Relaxed structures: Li2Ba2ZrS5

Films of Li2Ba2ZrS5 with (010) faces were cut to different thicknesses. Each has the bulk's composition, and bare surfaces. Indices refer to the conventional cell of the ordered crystal (C2/m). The in-plane lattice was held at the bulk's, and all atoms relaxed.

Li2Ba2ZrS5 (C2/m), relaxed in PBEsol:
{"group": "C2/m", "cell": {"a": 13.478, "b": 3.978, "c": 9.576, "beta": 118.66}, "sites": [["Ba", "4i", 0.1734, 0, 0.7249], ["Li", "4i", 0.0716, 0.5, 0.3213], ["S", "2d", 0, 0.5, 0.5], ["S", "4i", 0.1018, 0.5, 0.9389], ["S", "4i", 0.1535, 0, 0.2861], ["Zr", "2a", 0, 0, 0]]}

Li2Ba2ZrS5 (C2/m), relaxed in r2SCAN+rVV10:
{"group": "C2/m", "cell": {"a": 13.582, "b": 4.016, "c": 9.596, "beta": 118.23}, "sites": [["Ba", "4i", 0.1743, 0, 0.7211], ["Li", "4i", 0.0682, 0.5, 0.319], ["S", "2d", 0, 0.5, 0.5], ["S", "4i", 0.1026, 0.5, 0.94], ["S", "4i", 0.1498, 0, 0.287], ["Zr", "2a", 0, 0, 0]]}

The (010) surface of Li2Ba2ZrS5 (C2/m), 4.0 Å film, relaxed in HSE06:
20
Lattice="12.4093 -0.0364 0 -2.499 9.3841 0 0 0 14.9891" pbc="T T F"
S -1.249 4.692 5.707
Li 11.381 2.415 5.755
Li -1.471 6.933 5.755
S 1.3 1.508 5.927
S 8.61 7.84 5.927
S 6.566 3.085 6.866
S 3.344 6.262 6.866
Zr 0 0 7.251
Ba 3.923 0.386 7.445
Ba 5.988 8.961 7.445
Ba 1.032 4.287 7.544
Ba 8.878 5.06 7.544
Zr 4.955 4.674 7.738
S 10.798 1.552 8.123
S -0.888 7.796 8.123
S 3.655 3.166 9.062
S 6.256 6.182 9.062
Li 5.983 2.222 9.234
Li 3.927 7.125 9.234
S 6.205 -0.018 9.283

The (010) surface of Li2Ba2ZrS5 (C2/m), 4.0 Å film, relaxed in PBEsol:
20
Lattice="12.2298 -0.0005 0 -2.4361 9.2606 0 0 0 14.9891" pbc="T T F"
S -1.218 4.63 5.641
Li 11.218 2.381 5.752
Li -1.425 6.879 5.752
S 1.306 1.474 6.002
S 8.488 7.786 6.002
S 6.515 2.988 6.853
S 3.279 6.272 6.853
Zr 0 0 7.344
Ba 3.906 0.332 7.445
Ba 5.888 8.928 7.445
Ba 0.991 4.298 7.544
Ba 8.803 4.962 7.544
Zr 4.897 4.63 7.645
S 10.612 1.641 8.136
S -0.818 7.619 8.136
S 3.591 3.156 8.987
S 6.203 6.104 8.987
Li 5.908 2.249 9.238
Li 3.885 7.011 9.238
S 6.115 0 9.348

The (010) surface of Li2Ba2ZrS5 (C2/m), 4.0 Å film, relaxed in r2SCAN:
20
Lattice="12.4397 -0.028 0 -2.4987 9.3786 0 0 0 14.9891" pbc="T T F"
Li 11.426 2.41 5.72
S -1.249 4.689 5.662
Li -1.485 6.94 5.72
S 1.313 1.496 5.952
S 8.628 7.855 5.952
S 6.587 3.049 6.859
S 3.354 6.302 6.859
Zr 0 0 7.288
Ba 3.957 0.35 7.435
Ba 5.984 9.001 7.435
Ba 1.013 4.325 7.554
Ba 8.928 5.025 7.554
Zr 4.97 4.675 7.701
S 10.823 1.598 8.131
S -0.882 7.752 8.131
S 3.657 3.179 9.037
S 6.284 6.171 9.037
S 6.22 -0.014 9.327
Li 5.984 2.237 9.269
Li 3.957 7.114 9.269

The (010) surface of Li2Ba2ZrS5 (C2/m), 4.0 Å film, relaxed in r2SCAN+rVV10:
20
Lattice="12.3792 -0.003 0 -2.4679 9.2919 0 0 0 14.9891" pbc="T T F"
S -1.234 4.646 5.606
Li 11.399 2.396 5.693
Li -1.488 6.893 5.693
S 1.327 1.465 5.991
S 8.585 7.824 5.991
S 6.566 2.976 6.851
S 3.345 6.313 6.851
Zr 0 0 7.34
Ba 3.97 0.297 7.433
Ba 5.942 8.992 7.433
Ba 0.986 4.347 7.556
Zr 4.956 4.644 7.649
Ba 8.925 4.942 7.556
S 10.769 1.666 8.138
S -0.857 7.623 8.138
S 3.629 3.18 8.998
S 6.282 6.109 8.998
Li 5.935 2.246 9.297
Li 3.976 7.043 9.297
S 6.19 -0.001 9.384

The (010) surface of Li2Ba2ZrS5 (C2/m), 6.0 Å film, relaxed in HSE06:
30
Lattice="12.4093 -0.0364 0 -2.499 9.3841 0 0 0 16.9782" pbc="T T F"
S 6.193 2.851 5.919
S 3.717 6.497 5.919
S -1.249 4.692 6.371
Ba 3.758 0.473 6.473
Li 11.311 2.415 6.511
Li -1.4 6.933 6.511
Ba 6.153 8.874 6.473
S 1.031 1.525 6.692
S 8.88 7.823 6.692
Zr 4.955 4.674 6.763
Zr 0 0 8.489
S 6.205 -0.018 8.489
S 10.097 1.351 8.489
Li 6.309 2.25 8.489
S 3.796 3.344 8.489
Ba 0.79 4.319 8.489
Ba 9.121 5.029 8.489
S 6.115 6.004 8.489
Li 3.601 7.097 8.489
S -0.187 7.996 8.489
Zr 4.955 4.674 10.216
S 1.031 1.525 10.287
S 8.88 7.823 10.287
Ba 3.758 0.473 10.505
Li 11.311 2.415 10.467
Li -1.4 6.933 10.467
Ba 6.153 8.874 10.505
S -1.249 4.692 10.608
S 6.193 2.851 11.06
S 3.717 6.497 11.06

The (010) surface of Li2Ba2ZrS5 (C2/m), 6.0 Å film, relaxed in PBEsol:
30
Lattice="12.2298 -0.0005 0 -2.4361 9.2606 0 0 0 16.9782" pbc="T T F"
S 6.169 2.815 5.957
S 3.625 6.445 5.957
S -1.218 4.63 6.4
Ba 3.754 0.497 6.494
Li 11.112 2.387 6.533
Li -1.318 6.873 6.533
Ba 6.039 8.764 6.494
S 1.039 1.516 6.707
S 8.755 7.744 6.707
Zr 4.897 4.63 6.791
Zr 0 0 8.489
S 6.115 0 8.489
S 9.903 1.369 8.489
Li 6.33 2.262 8.489
S 3.77 3.253 8.489
Ba 0.813 4.266 8.489
Ba 8.981 4.994 8.489
S 6.024 6.008 8.489
Li 3.464 6.998 8.489
S -0.109 7.891 8.489
Zr 4.897 4.63 10.187
S 1.039 1.516 10.271
S 8.755 7.744 10.271
Li 11.112 2.387 10.446
Li -1.318 6.873 10.446
Ba 3.754 0.497 10.484
Ba 6.039 8.764 10.484
S -1.218 4.63 10.578
S 6.169 2.815 11.021
S 3.625 6.445 11.021

The (010) surface of Li2Ba2ZrS5 (C2/m), 6.0 Å film, relaxed in r2SCAN:
30
Lattice="12.4397 -0.028 0 -2.4987 9.3786 0 0 0 16.9782" pbc="T T F"
S 6.267 2.87 5.933
S 3.674 6.48 5.933
S -1.249 4.689 6.369
Ba 3.785 0.457 6.464
Li 11.349 2.416 6.503
Li -1.408 6.934 6.503
Ba 6.156 8.893 6.464
S 1.05 1.525 6.689
S 8.891 7.826 6.689
Zr 4.97 4.675 6.767
Zr 0 0 8.489
S 6.22 -0.014 8.489
S 10.115 1.38 8.489
Li 6.357 2.258 8.489
S 3.825 3.316 8.489
Ba 0.814 4.367 8.489
Ba 9.127 4.984 8.489
S 6.116 6.034 8.489
Li 3.584 7.092 8.489
S -0.174 7.971 8.489
Zr 4.97 4.675 10.211
S 1.05 1.525 10.289
S 8.891 7.826 10.289
Ba 3.785 0.457 10.514
Li 11.349 2.416 10.476
Li -1.408 6.934 10.476
Ba 6.156 8.893 10.514
S -1.249 4.689 10.609
S 6.267 2.87 11.045
S 3.674 6.48 11.045

The (010) surface of Li2Ba2ZrS5 (C2/m), 6.0 Å film, relaxed in r2SCAN+rVV10:
30
Lattice="12.3792 -0.003 0 -2.4679 9.2919 0 0 0 16.9782" pbc="T T F"
S 6.292 2.855 5.957
S 3.619 6.434 5.957
S -1.234 4.646 6.361
Ba 3.791 0.415 6.464
Li 11.31 2.408 6.49
Li -1.399 6.881 6.49
Ba 6.121 8.874 6.464
S 1.07 1.509 6.694
S 8.841 7.78 6.694
Zr 4.956 4.644 6.77
Zr 0 0 8.489
S 6.19 -0.001 8.489
S 10.064 1.422 8.489
Li 6.338 2.264 8.489
S 3.826 3.274 8.489
Ba 0.827 4.358 8.489
Ba 9.085 4.931 8.489
S 6.086 6.015 8.489
Li 3.573 7.025 8.489
S -0.152 7.867 8.489
Zr 4.956 4.644 10.208
S 1.07 1.509 10.284
S 8.841 7.78 10.284
Ba 3.791 0.415 10.514
Li 11.31 2.408 10.489
Li -1.399 6.881 10.489
Ba 6.121 8.874 10.514
S -1.234 4.646 10.617
S 6.292 2.855 11.021
S 3.619 6.434 11.021

The (010) surface of Li2Ba2ZrS5 (C2/m), 8.0 Å film, relaxed in HSE06:
40
Lattice="12.4093 -0.0364 0 -2.499 9.3841 0 0 0 18.9673" pbc="T T F"
S -1.249 4.692 5.99
Li 11.304 2.424 6.247
Li -1.394 6.923 6.247
S 6.485 3.089 6.345
S 3.425 6.259 6.345
S 1.066 1.618 6.522
S 8.844 7.73 6.522
Ba 3.937 0.703 6.796
Ba 5.974 8.644 6.796
Zr 4.955 4.674 7.286
Ba 0.975 4.683 7.921
Ba 8.935 4.665 7.921
Zr 0 0 7.993
S 10.208 1.356 8.195
S -0.297 7.991 8.195
S 6.205 -0.018 8.744
Li 6.296 2.284 8.78
S 3.874 3.199 8.833
S 6.037 6.149 8.833
Li 3.614 7.063 8.78
S 1.081 1.475 10.134
S 8.829 7.873 10.134
Li 11.068 2.353 10.187
S -1.249 4.692 10.224
Li -1.158 6.995 10.187
S 7.157 3.281 10.772
S 2.754 6.067 10.772
Ba 3.98 -0.009 11.046
Zr 4.955 4.674 10.974
Ba 5.931 9.356 11.046
Zr 0 0 11.682
Ba 1.018 3.971 12.171
Ba 8.892 5.377 12.171
S 3.889 3.056 12.445
S 6.021 6.292 12.445
S 10.88 1.548 12.622
S -0.969 7.799 12.622
Li 6.06 2.213 12.72
Li 3.85 7.135 12.72
S 6.205 -0.018 12.977

The (010) surface of Li2Ba2ZrS5 (C2/m), 8.0 Å film, relaxed in PBEsol:
40
Lattice="12.2298 -0.0005 0 -2.4361 9.2606 0 0 0 18.9673" pbc="T T F"
S -1.218 4.63 6.04
Li 11.113 2.4 6.28
Li -1.319 6.86 6.28
S 6.424 3.034 6.365
S 3.37 6.226 6.365
S 1.071 1.623 6.578
S 8.723 7.637 6.578
Ba 3.91 0.705 6.8
Ba 5.884 8.555 6.8
Zr 4.897 4.63 7.295
Zr 0 0 8.038
Ba 0.983 4.613 7.97
Ba 8.81 4.647 7.97
S 10.014 1.366 8.221
S -0.22 7.894 8.221
S 6.115 0 8.762
Li 6.244 2.284 8.774
S 3.82 3.149 8.838
S 5.974 6.111 8.838
Li 3.55 6.977 8.774
S 1.077 1.481 10.129
S 8.716 7.779 10.129
Li 10.883 2.346 10.194
S -1.218 4.63 10.205
Li -1.089 6.914 10.194
S 7.113 3.264 10.747
S 2.681 5.997 10.747
Zr 4.897 4.63 10.929
Ba 3.913 0.017 10.998
Ba 5.88 9.243 10.998
Zr 0 0 11.672
Ba 0.987 3.925 12.167
Ba 8.806 5.335 12.167
S 3.826 3.007 12.389
S 5.968 6.253 12.389
S 10.703 1.596 12.602
S -0.909 7.664 12.602
Li 6.014 2.229 12.687
Li 3.78 7.031 12.687
S 6.115 0 12.927

The (010) surface of Li2Ba2ZrS5 (C2/m), 8.0 Å film, relaxed in r2SCAN:
40
Lattice="12.4397 -0.028 0 -2.4987 9.3786 0 0 0 18.9673" pbc="T T F"
S -1.249 4.689 6.009
Li 11.318 2.424 6.24
Li -1.377 6.927 6.24
S 6.523 3.098 6.329
S 3.418 6.253 6.329
S 1.068 1.617 6.516
S 8.873 7.733 6.516
Ba 3.955 0.689 6.758
Ba 5.986 8.662 6.758
Zr 4.97 4.675 7.271
Zr 0 0 7.997
Ba 0.987 4.656 7.952
Ba 8.954 4.695 7.952
S 10.222 1.363 8.207
S -0.281 7.987 8.207
S 6.22 -0.014 8.721
Li 6.328 2.287 8.762
S 3.899 3.18 8.821
S 6.042 6.171 8.821
Li 3.613 7.064 8.762
S 1.071 1.495 10.146
S 8.869 7.855 10.146
Li 11.082 2.361 10.206
S -1.249 4.689 10.246
Li -1.141 6.99 10.206
S 7.189 3.284 10.761
S 2.752 6.067 10.761
Ba 3.984 0.019 11.015
Zr 4.97 4.675 10.97
Ba 5.957 9.331 11.015
Zr 0 0 11.696
Ba 1.015 3.987 12.209
Ba 8.926 5.364 12.209
S 3.903 3.058 12.451
S 6.038 6.293 12.451
S 10.887 1.55 12.638
S -0.946 7.801 12.638
Li 6.092 2.224 12.728
Li 3.849 7.127 12.728
S 6.22 -0.014 12.959

The (010) surface of Li2Ba2ZrS5 (C2/m), 8.0 Å film, relaxed in r2SCAN+rVV10:
40
Lattice="12.3792 -0.003 0 -2.4679 9.2919 0 0 0 18.9673" pbc="T T F"
S -1.234 4.646 6.015
Li 11.262 2.413 6.238
Li -1.35 6.876 6.238
S 6.513 3.062 6.327
S 3.398 6.227 6.327
S 1.075 1.606 6.534
S 8.836 7.683 6.534
Ba 3.952 0.659 6.745
Ba 5.959 8.63 6.745
Zr 4.956 4.644 7.257
Zr 0 0 8.02
Ba 0.99 4.609 7.973
Ba 8.921 4.68 7.973
S 10.161 1.385 8.223
S -0.25 7.903 8.223
S 6.19 -0.001 8.726
Li 6.312 2.283 8.749
Li 3.6 7.006 8.749
S 3.889 3.15 8.81
S 6.023 6.139 8.81
S 1.067 1.494 10.157
Li 11.023 2.359 10.218
S -1.234 4.646 10.241
Li -1.112 6.93 10.218
S 8.844 7.794 10.157
S 7.174 3.256 10.744
S 2.737 6.033 10.744
Zr 4.956 4.644 10.947
Ba 3.966 0.035 10.995
Ba 5.946 9.254 10.995
Zr 0 0 11.711
Ba 1.004 3.986 12.222
Ba 8.908 5.303 12.222
S 3.881 3.039 12.433
S 6.031 6.25 12.433
S 10.822 1.579 12.64
S -0.91 7.71 12.64
Li 6.073 2.228 12.729
Li 3.838 7.06 12.729
S 6.19 -0.001 12.953
